Relaxed point defects in InSnCuS4 (Imma)

Each is one defect in a periodic cell, named by the atoms that it adds and removes. Nearby atoms may have rearranged, and its site needn't be the most stable one. Unless it was free, the lattice is the bulk crystal's, which may come from another functional.

One In vacancy (Cu10In9S40Sn10, net moment 1 μB), relaxed in r2SCAN:
69
Lattice="7.4624 -7.4232 0 -3.7312 -11.1348 5.2559 -7.4624 -29.6929 0" pbc="T T T"
S -1.79 -35.337 0.015
In -0.248 -33.393 0.046
S -5.416 -28.643 0.04
S -1.836 -24.139 0.042
S -1.816 -9.295 0.046
S 5.719 -9.149 0.044
In -0.277 -3.71 0.009
S -1.872 -31.452 0.107
S -5.671 -24.28 0.059
S 1.794 -24.114 0.065
S -1.812 -16.68 0.139
In 0.035 -14.846 0.066
S 1.846 -9.234 0.051
In -0.016 -7.416 0.059
In 0.031 -18.551 0.164
S 1.846 -16.692 0.174
Cu -3.718 -34.73 0.937
Cu 3.759 -20.368 1.193
Cu -3.648 -27.9 1.289
Cu -3.748 -20.385 1.252
Cu 3.698 -13.04 1.322
S 0.099 -11.137 2.499
S -3.687 -40.786 2.61
Sn -1.82 -38.848 2.553
S -3.758 -37.153 2.617
S -7.399 -33.27 2.597
S -3.807 -33.182 2.565
S 0.031 -29.736 2.638
S -3.725 -25.985 2.625
S -0.004 -25.977 2.618
Sn -5.604 -24.178 2.625
Sn -1.856 -24.172 2.608
Sn 1.852 -24.146 2.616
S -3.729 -22.351 2.561
S -0.008 -22.331 2.648
S 3.729 -18.603 2.64
S -3.762 -14.857 2.639
Sn -1.901 -9.499 2.588
Sn 1.913 -9.285 2.611
S -7.517 -37.258 2.701
S -0.024 -33.382 2.659
Sn -1.859 -31.487 2.698
Sn -5.651 -31.294 2.703
S -7.487 -29.629 2.672
S -3.729 -18.499 2.659
Sn -1.876 -16.634 2.682
S 3.798 -14.976 2.722
S 0.026 -14.865 2.7
S -3.648 -29.641 2.808
S -0.032 -18.505 2.753
Sn 1.93 -16.82 2.765
Cu -7.483 -35.287 3.999
Cu 0.02 -12.925 3.97
Cu -7.45 -27.887 4.129
Cu -0.026 -27.847 4.057
Cu 0.071 -20.523 4.122
S -9.166 -41.829 5.249
In -3.663 -40.841 5.225
S -5.54 -39.001 5.179
S -1.884 -38.991 5.166
In -3.725 -37.143 5.221
In -3.776 -33.398 5.249
S -1.906 -31.576 5.236
S -5.552 -31.517 5.247
S 1.828 -24.203 5.204
S -5.531 -24.137 5.171
S -1.884 -24.137 5.174
In -3.696 -22.254 5.156
S -1.991 -16.521 5.226
